Relaxed point defects in Pt2Si (I4/mmm)

Each is one defect in a periodic cell, named by the atoms that it adds and removes. Nearby atoms may have rearranged, and its site needn't be the most stable one. Unless it was free, the lattice is the bulk crystal's, which may come from another functional.

One interstitial H atom (HPt32Si16), relaxed in r2SCAN with the lattice free:
49
Lattice="-7.8913 0 6.0268 0 -7.8472 6.0268 0 7.8472 6.0269" pbc="T T T"
Pt -0.006 -1.946 1.528
Pt -0.006 1.94 1.528
Pt -1.982 -0.003 1.71
Si -1.982 -2.007 3.067
Si -1.982 2.002 3.067
Pt -0.008 -1.982 4.536
Pt -0.008 1.976 4.536
Pt -1.982 -0.003 4.576
Si -7.843 -0.003 6.023
Si -3.969 -0.003 6.023
Pt -1.982 -3.958 7.511
Pt -3.955 -1.982 7.509
Pt -0.008 -1.982 7.509
Pt -5.908 -0.003 7.54
Pt -1.982 -0.003 7.469
Pt -3.955 1.976 7.509
Pt -0.008 1.976 7.509
Pt -1.982 3.952 7.511
Pt -3.957 5.902 7.555
Si -5.927 -1.97 9.036
Si -1.982 -2.007 8.978
Si -5.927 1.964 9.036
Si -1.982 2.002 8.978
Pt -1.982 -0.003 10.335
Pt -5.927 -3.926 10.543
Pt -3.957 -1.946 10.517
Pt -0.006 -1.946 10.517
Pt -5.947 -0.003 10.532
Pt -3.957 1.94 10.517
Pt -0.006 1.94 10.517
Pt -5.927 3.921 10.543
Pt -3.955 -5.871 10.563
Pt -1.982 -3.895 10.561
Pt -1.982 3.889 10.561
Pt -3.955 5.865 10.563
Si -7.89 -3.969 12.049
Si -3.964 -3.884 12.049
Si -7.886 -0.003 12.049
Si -4.012 -0.003 12.049
H -1.982 -0.003 12.049
Si -3.964 3.878 12.049
Si -7.89 3.964 12.049
Pt -5.927 -3.926 13.556
Pt -5.947 -0.003 13.567
Pt -3.957 1.94 13.581
Pt -5.927 3.921 13.556
Si -5.927 -1.97 15.063
Si -5.927 1.964 15.063
Pt -5.908 -0.003 16.559

One interstitial He atom (HePt54Si27), relaxed in r2SCAN with the lattice free:
82
Lattice="-11.818 0 0 5.909 5.909 8.9917 0 23.6361 17.9834" pbc="T T T"
Pt -7.867 1.962 1.499
Pt -3.927 1.962 1.506
Pt 0.01 1.962 1.506
Pt -9.838 3.934 4.471
Pt -5.896 3.934 4.471
Pt -1.958 3.934 4.507
Pt -3.929 5.905 4.507
Pt 0.013 5.905 4.507
Si -7.867 3.934 5.979
Si -3.934 7.867 6.02
Si 0.018 7.867 6.02
Pt -7.867 5.924 7.446
Pt -3.929 5.902 7.509
Pt 0.013 5.902 7.509
Pt -5.899 7.871 7.509
Pt -1.958 7.871 7.515
Pt 1.982 7.871 7.509
Pt -7.867 9.843 7.504
Pt -3.93 9.843 7.515
Pt 0.013 9.843 7.515
Si -5.904 9.843 9.003
Si -1.958 9.843 9.003
Si 1.988 9.843 9.003
Pt -3.93 9.843 10.491
Pt 0.013 9.843 10.491
Pt 3.951 9.843 10.502
Pt -5.899 11.814 10.497
Pt -1.958 11.814 10.491
Pt 1.982 11.814 10.497
Pt -3.929 13.783 10.497
Pt 0.013 13.783 10.497
Pt -7.867 13.761 10.56
Si -3.934 11.819 11.986
Si 0.018 11.819 11.986
Si 3.951 11.803 12.013
Si -7.867 15.752 12.027
Si -3.919 15.752 12.013
Si 0.002 15.752 12.013
Pt -1.958 11.814 13.463
Pt -3.929 13.78 13.499
Pt 0.013 13.78 13.499
Pt 3.951 13.781 13.535
Pt -5.896 15.752 13.535
Pt -1.958 15.752 13.499
Pt 1.98 15.752 13.535
Pt -7.867 17.723 13.535
Pt -3.929 17.723 13.499
Pt 0.013 17.723 13.499
Si -1.958 13.791 14.985
Si -5.891 17.728 15.012
Si -1.958 17.712 14.985
Si 1.975 17.728 15.012
Pt -1.958 19.67 16.438
Pt -3.927 17.723 16.5
Pt 0.01 17.723 16.5
Pt 3.951 17.723 16.507
Pt -5.896 19.692 16.5
Pt 1.98 19.692 16.5
Pt -7.867 21.661 16.495
Si -3.908 19.71 17.995
Si -0.008 19.71 17.995
Si 3.951 19.697 17.995
He -1.958 21.661 17.995
Si -7.867 23.624 17.995
Si -3.908 23.611 17.995
Si -0.008 23.611 17.995
Pt 3.951 21.661 19.494
Pt -5.896 23.629 19.489
Pt 1.98 23.629 19.489
Pt -3.949 21.661 19.552
Pt 0.032 21.661 19.552
Pt -1.958 23.651 19.552
Si -5.891 25.594 20.978
Si -1.958 25.609 21.005
Si 1.975 25.594 20.978
Pt -7.867 25.599 22.455
Pt -3.929 25.598 22.491
Pt 0.013 25.598 22.491
Si -3.919 27.57 23.976
Si 0.002 27.57 23.976
Pt -5.877 27.57 25.429
Pt 1.96 27.57 25.429

One interstitial F atom (FPt54Si27), relaxed in r2SCAN with the lattice free:
82
Lattice="-12.2642 0.4251 -0.0002 -5.9193 -5.9199 -8.3713 -24.5287 0.8508 16.7425" pbc="T T T"
Pt -8.025 -5.833 -7.031
Pt -20.289 -5.408 -4.178
Pt -6.007 -3.815 -4.178
Pt -10.093 -3.719 -4.21
Pt -14.156 -3.584 -4.209
Pt -10.077 -3.737 -1.419
Pt -14.164 -3.596 -1.419
Pt -18.253 -3.454 -1.405
Pt -4.017 -1.904 -1.419
Pt -8.104 -1.763 -1.419
Pt -12.193 -1.621 -1.433
Si -12.121 -3.67 -0.027
Si -16.208 -3.523 -0.025
Si -20.294 -3.386 -0.026
Pt -12.174 -1.684 1.34
Pt -10.156 0.333 1.34
Pt -14.176 -3.604 1.372
Pt -18.251 -3.46 1.375
Pt -22.324 -3.328 1.372
Pt -16.289 -1.49 1.372
Pt -20.352 -1.355 1.372
Pt -6.131 0.21 1.371
Si -26.36 -5.208 2.767
Si -14.247 -1.561 2.767
Si -18.318 -1.41 2.767
Si -22.395 -1.284 2.767
F -12.263 0.423 2.767
Pt -18.251 -3.46 4.159
Pt -22.324 -3.327 4.161
Pt -26.44 -3.178 4.162
Pt -16.289 -1.49 4.162
Pt -20.352 -1.355 4.161
Pt -24.438 -1.259 4.193
Pt -6.131 0.21 4.163
Pt -10.156 0.334 4.194
Si -20.294 -3.385 5.56
Si -24.385 -3.245 5.561
Si -28.473 -3.097 5.558
Si -8.17 0.281 5.561
Si -12.263 0.423 5.572
Si -16.356 0.565 5.561
Pt -30.517 -3.028 6.939
Pt -22.342 -3.311 6.952
Pt -26.428 -3.17 6.952
Pt -16.281 -1.478 6.953
Pt -20.368 -1.337 6.952
Pt -24.457 -1.195 6.966
Pt -10.22 0.353 6.966
Pt -14.306 0.493 6.966
Pt -18.395 0.635 6.952
Si -18.324 -1.403 8.344
Si -22.416 -1.263 8.345
Si -26.501 -1.126 8.346
Pt -26.42 -3.159 9.743
Pt -30.536 -2.964 9.711
Pt -34.622 -2.868 9.743
Pt -20.386 -1.321 9.744
Pt -24.458 -1.189 9.746
Pt -28.534 -1.045 9.743
Pt -14.3 0.492 9.746
Pt -18.395 0.636 9.742
Pt -22.49 0.779 9.746
Si -28.463 -3.088 11.138
Si -32.579 -2.939 11.138
Si -36.655 -2.813 11.138
Si -16.349 0.559 11.138
Si -24.527 0.848 11.138
Pt -24.458 -1.189 12.53
Pt -28.534 -1.045 12.533
Pt -32.65 -0.896 12.533
Pt -18.395 0.636 12.534
Pt -22.49 0.779 12.53
Pt -26.565 0.917 12.53
Si -26.501 -1.126 13.93
Si -30.589 -0.978 13.932
Si -34.68 -0.838 13.931
Pt -22.484 0.778 15.31
Pt -26.571 0.919 15.31
Pt -30.659 1.061 15.324
Si -24.527 0.848 16.704
Si -28.621 0.99 16.715
Si -32.698 1.132 16.715

One interstitial Fe atom (FePt54Si27, net moment 2.5 μB), relaxed in r2SCAN with the lattice free:
82
Lattice="-11.8218 0 0 5.9109 5.9109 9.0197 0 23.6435 18.0395" pbc="T T T"
Si -9.883 1.935 2.947
Si -5.877 1.935 2.947
Si -1.969 2.002 3.035
Pt -9.869 3.938 4.377
Pt -5.891 3.938 4.377
Pt -1.969 3.938 4.505
Si -7.88 3.938 5.802
Si -3.906 3.938 5.976
Si -0.032 3.938 5.976
Si -3.972 7.846 6.064
Si 0.034 7.846 6.064
Pt -7.88 5.901 7.309
Pt -3.961 5.889 7.534
Pt 0.023 5.889 7.534
Pt -5.929 7.857 7.534
Pt -1.969 7.863 7.547
Pt 1.991 7.857 7.534
Pt -7.88 9.849 7.519
Pt -3.955 9.849 7.547
Pt 0.017 9.849 7.547
Si -9.826 9.849 9.015
Si -5.934 9.849 9.015
Si -1.969 9.849 9.015
Pt -1.969 7.863 10.484
Pt 1.991 7.857 10.496
Pt 5.893 7.857 10.496
Pt -7.88 9.849 10.512
Pt -3.955 9.849 10.484
Pt 0.017 9.849 10.484
Pt -9.831 11.842 10.496
Pt -5.929 11.842 10.496
Pt -1.969 11.835 10.484
Pt -7.88 13.797 10.722
Si -3.972 11.852 11.966
Si 0.034 11.852 11.966
Si 3.942 11.786 12.055
Si -3.906 15.76 12.055
Si -0.032 15.76 12.055
Si -7.88 15.76 12.229
Pt -1.969 11.838 13.396
Pt -5.905 11.824 13.525
Pt 1.967 11.824 13.525
Pt -3.944 13.785 13.525
Pt 0.006 13.785 13.525
Pt -1.969 15.76 13.525
Pt 3.942 13.771 13.654
Pt -5.891 15.76 13.654
Pt 1.953 15.76 13.654
Pt -7.88 17.749 13.654
Si -1.969 13.823 14.995
Si -1.969 17.697 14.995
Si -5.877 17.763 15.084
Si 1.939 17.763 15.084
Pt -1.969 19.708 16.329
Pt -7.88 21.671 16.539
Pt 3.942 17.746 16.567
Pt -3.92 17.752 16.554
Pt -0.018 17.752 16.554
Pt -5.888 19.72 16.554
Pt 1.949 19.72 16.554
Si -7.88 19.725 18.035
Si -3.853 19.787 18.035
Si -0.085 19.787 18.035
Fe -1.969 21.671 18.035
Si -7.88 23.617 18.035
Si -3.853 23.555 18.035
Si -0.085 23.555 18.035
Pt -5.888 19.72 19.516
Pt 1.949 19.72 19.516
Pt -7.88 21.671 19.531
Pt -5.888 23.622 19.516
Pt 1.949 23.622 19.516
Pt -3.932 21.671 19.742
Pt -0.006 21.671 19.742
Pt -1.969 23.634 19.742
Pt -7.88 25.593 22.416
Pt -5.905 23.646 22.545
Pt 1.967 23.646 22.545
Pt -3.944 25.607 22.545
Pt 0.006 25.607 22.545
Pt -5.917 27.582 25.348
Pt 1.979 27.582 25.348

One interstitial O atom (OPt54Si27), relaxed in r2SCAN with the lattice free:
82
Lattice="-0.0027 11.8164 0 5.9426 5.9069 8.9891 23.7756 -0.0052 17.9781" pbc="T T T"
Pt 1.982 11.806 1.547
Pt 3.941 5.902 4.27
Pt 3.96 1.923 4.426
Pt 3.96 9.876 4.437
Pt 5.946 11.808 4.527
Si 3.954 3.836 5.863
Si 3.948 7.96 5.872
Si 7.898 7.859 5.975
Si 7.869 11.808 6.06
Pt 5.951 3.925 7.358
Pt 7.928 5.897 7.433
Pt 5.931 7.858 7.393
Pt 9.894 3.93 7.489
Pt 9.892 7.866 7.495
Pt 7.911 9.835 7.514
Pt 5.914 11.81 7.535
Pt 9.905 11.808 7.543
Pt 7.915 13.776 7.514
Si 9.898 1.989 8.985
Si 6.096 5.927 8.985
Si 9.872 5.896 8.985
Si 9.893 9.81 8.985
Pt 11.899 1.977 10.447
Pt 11.896 9.824 10.443
Pt 9.905 11.808 10.427
Pt 13.876 3.971 10.51
Pt 11.846 5.898 10.507
Pt 13.876 7.828 10.497
Pt 9.892 7.866 10.475
Pt 7.911 9.835 10.456
Pt 7.915 13.776 10.456
Pt 9.891 15.747 10.48
Si 11.913 11.81 11.897
Si 11.907 3.943 11.972
Si 11.908 7.852 11.965
Si 15.842 3.833 12.106
Si 15.836 7.957 12.097
Pt 11.875 9.836 13.381
Pt 13.851 11.806 13.417
Pt 11.875 13.778 13.4
Pt 13.855 7.874 13.522
Pt 15.848 9.873 13.532
Pt 15.845 13.737 13.543
Pt 13.854 15.737 13.529
Pt 17.82 3.927 13.577
Pt 17.82 7.869 13.558
Pt 15.829 5.9 13.699
Si 13.848 9.842 14.952
Si 17.85 9.85 14.986
Si 17.851 13.759 14.994
Si 17.858 5.9 15.061
Pt 19.818 9.878 16.449
Pt 19.831 5.899 16.519
Pt 17.841 7.883 16.511
Pt 17.788 11.805 16.452
Pt 19.818 13.735 16.462
Pt 17.838 15.73 16.516
Si 23.753 3.841 17.974
Si 19.838 7.934 17.974
Si 23.754 7.967 17.974
O 22.281 11.618 17.974
Si 19.682 11.805 17.974
Si 19.834 15.685 17.974
Pt 19.831 5.899 19.429
Pt 23.747 5.898 19.424
Pt 21.792 7.891 19.48
Pt 21.788 15.721 19.478
Pt 23.781 9.829 19.6
Pt 23.761 13.762 19.565
Pt 21.785 11.804 19.989
Si 21.796 5.899 20.945
Si 25.702 5.896 20.898
Si 25.736 9.839 20.995
Si 25.729 13.763 20.984
Pt 25.744 3.918 22.419
Pt 23.779 5.896 22.431
Pt 25.742 7.872 22.426
Pt 25.739 11.804 22.531
Si 27.738 11.806 23.992
Pt 27.731 5.894 24.948
Pt 27.733 9.811 25.459
Pt 27.734 13.798 25.457

One interstitial N atom (NPt54Si27), relaxed in r2SCAN with the lattice free:
82
Lattice="-11.8351 0 0 5.9176 5.9227 8.9872 0.0001 23.6909 17.9744" pbc="T T T"
Si -9.91 1.985 2.909
Si -5.868 1.985 2.909
Si -1.971 1.985 2.99
Pt -9.862 3.974 4.41
Pt -5.915 3.974 4.41
Pt -1.971 3.906 4.584
Pt -3.945 5.921 4.566
Pt 0.002 5.921 4.566
Si -7.889 4.09 5.84
Si -3.993 7.908 6.07
Si 0.05 7.908 6.07
Pt -7.889 5.927 7.467
Pt -3.957 5.92 7.518
Pt 0.014 5.92 7.518
Pt -5.937 7.908 7.526
Pt 1.994 7.908 7.526
Pt -3.957 9.896 7.519
Pt 0.014 9.896 7.519
Pt -1.971 7.908 7.557
Si -1.971 9.912 8.983
Si -9.831 9.958 8.983
Si -5.946 9.958 8.983
Pt -5.937 7.908 10.439
Pt -1.971 7.908 10.408
Pt 1.994 7.908 10.439
Pt -3.957 9.896 10.447
Pt 0.014 9.896 10.447
Pt -7.889 9.889 10.497
Pt -5.951 11.882 10.541
Pt -1.971 11.875 10.455
Pt 2.008 11.882 10.541
Pt -7.889 13.831 11.088
Si -3.975 11.888 11.952
Si 0.033 11.888 11.952
Si 3.946 11.726 12.123
Si -7.889 15.936 12.126
Pt -1.971 11.91 13.38
Pt -1.971 15.752 13.382
Pt -3.964 13.831 13.492
Pt 0.021 13.831 13.492
Pt -5.915 15.819 13.556
Pt 1.973 15.819 13.556
Pt -7.889 17.832 13.573
Pt 3.946 13.832 13.748
Si -1.971 17.648 14.83
Si -1.971 13.83 14.976
Si -5.885 17.811 15
Si 1.942 17.811 15
Pt -1.971 19.753 15.865
Pt -3.909 17.805 16.412
Pt -0.033 17.805 16.412
Pt -1.971 15.812 16.456
Pt -7.889 17.797 16.498
Pt -5.879 19.754 16.505
Pt 1.936 19.754 16.505
Pt -7.889 21.711 16.497
Si -7.889 19.754 17.97
Si -3.727 19.755 17.97
N -1.971 19.762 17.97
Si -0.215 19.755 17.97
Si -3.913 23.625 17.97
Si -0.029 23.625 17.97
Si -7.889 23.672 17.97
Pt -5.879 19.754 19.436
Pt 1.936 19.754 19.436
Pt -7.889 21.711 19.443
Pt -9.874 23.688 19.435
Pt -5.903 23.688 19.435
Pt -3.91 21.704 19.531
Pt -0.033 21.704 19.531
Pt -1.971 23.695 19.486
Si -5.886 21.697 20.941
Si 1.943 21.697 20.941
Pt -7.889 25.677 22.192
Pt -5.916 23.689 22.386
Pt 1.973 23.689 22.386
Pt -3.964 25.677 22.448
Pt 0.022 25.677 22.448
Si -3.974 27.62 23.986
Si 0.032 27.62 23.986
Pt -5.95 27.626 25.396
Pt 2.008 27.626 25.396

One interstitial B atom (BPt54Si27), relaxed in r2SCAN with the lattice free:
82
Lattice="-11.8243 0.0267 0 5.8988 5.8988 9.0444 -0.0535 23.6486 18.0889" pbc="T T T"
Si -5.924 2.001 2.94
Si -9.883 2.004 2.985
Si -1.943 1.998 2.975
Pt -5.916 3.964 4.445
Pt 1.955 3.927 4.542
Pt -1.978 3.953 4.518
Pt -7.877 5.946 4.542
Pt -0.013 5.914 4.638
Si -7.898 3.975 5.965
Si -3.951 3.991 5.955
Si -7.868 7.923 6.06
Si -3.984 7.903 6.05
Si -0.025 7.9 6.095
Pt -7.901 5.948 7.533
Pt -3.976 5.919 7.528
Pt -0.02 5.911 7.569
Pt -5.93 7.922 7.568
Pt -1.998 7.887 7.56
Pt 1.963 7.895 7.569
Pt -0.013 9.872 7.56
Si -9.851 9.918 9.04
Si -2.004 9.878 9.04
Si -5.924 9.986 9.04
Pt -5.93 7.922 10.512
Pt -1.998 7.887 10.52
Pt 1.963 7.895 10.511
Pt -0.013 9.872 10.52
Pt -7.895 9.903 10.551
Pt -3.952 9.865 10.552
Pt -1.99 11.826 10.552
Pt -9.869 11.877 10.552
Pt -7.945 13.862 10.649
Pt -5.922 11.801 10.793
Pt -3.926 13.796 10.793
Si -0.029 11.858 12.03
Si 3.883 11.825 12.125
Si -7.925 15.799 12.115
Si -3.978 15.816 12.125
Si -3.925 11.799 12.16
Pt -9.896 15.778 13.538
Pt 1.926 11.847 13.562
Pt -0.037 13.81 13.562
Pt 3.91 13.79 13.635
Pt -5.942 15.788 13.635
Pt -2.005 15.778 13.562
Pt -3.965 13.813 13.683
Si -9.85 17.725 14.965
Si -2.043 17.75 15
Si -5.954 17.784 15.095
Pt -0.023 17.699 16.331
Pt -9.852 19.722 16.331
Pt -2.046 19.761 16.476
Pt -1.997 15.802 16.573
Pt 1.947 15.763 16.572
Pt -7.916 17.752 16.572
Pt -3.97 17.776 16.573
Pt -5.974 19.73 16.612
Si 0.494 19.177 18.084
Si -3.967 19.733 18.084
Si 3.787 19.697 18.084
B -0.868 20.54 18.084
Si -0.061 23.639 18.084
Si -7.969 23.651 18.084
Si -3.98 23.652 18.084
Pt -5.974 19.73 19.557
Pt -3.999 21.7 19.592
Pt 3.87 21.668 19.595
Pt 1.896 23.642 19.596
Pt -5.973 23.661 19.556
Pt -2.028 23.671 19.592
Pt -0.089 21.718 19.693
Si -5.975 21.668 21.064
Pt -5.966 23.664 22.486
Pt -7.941 25.641 22.534
Pt -3.992 25.637 22.486
Pt -2.005 23.669 22.583
Pt 1.899 23.671 22.607
Pt -0.063 25.634 22.607
Si -0.076 27.567 24.149
Pt -6.015 27.643 25.52
Pt -2.056 27.594 25.618
Pt 1.9 27.599 25.622
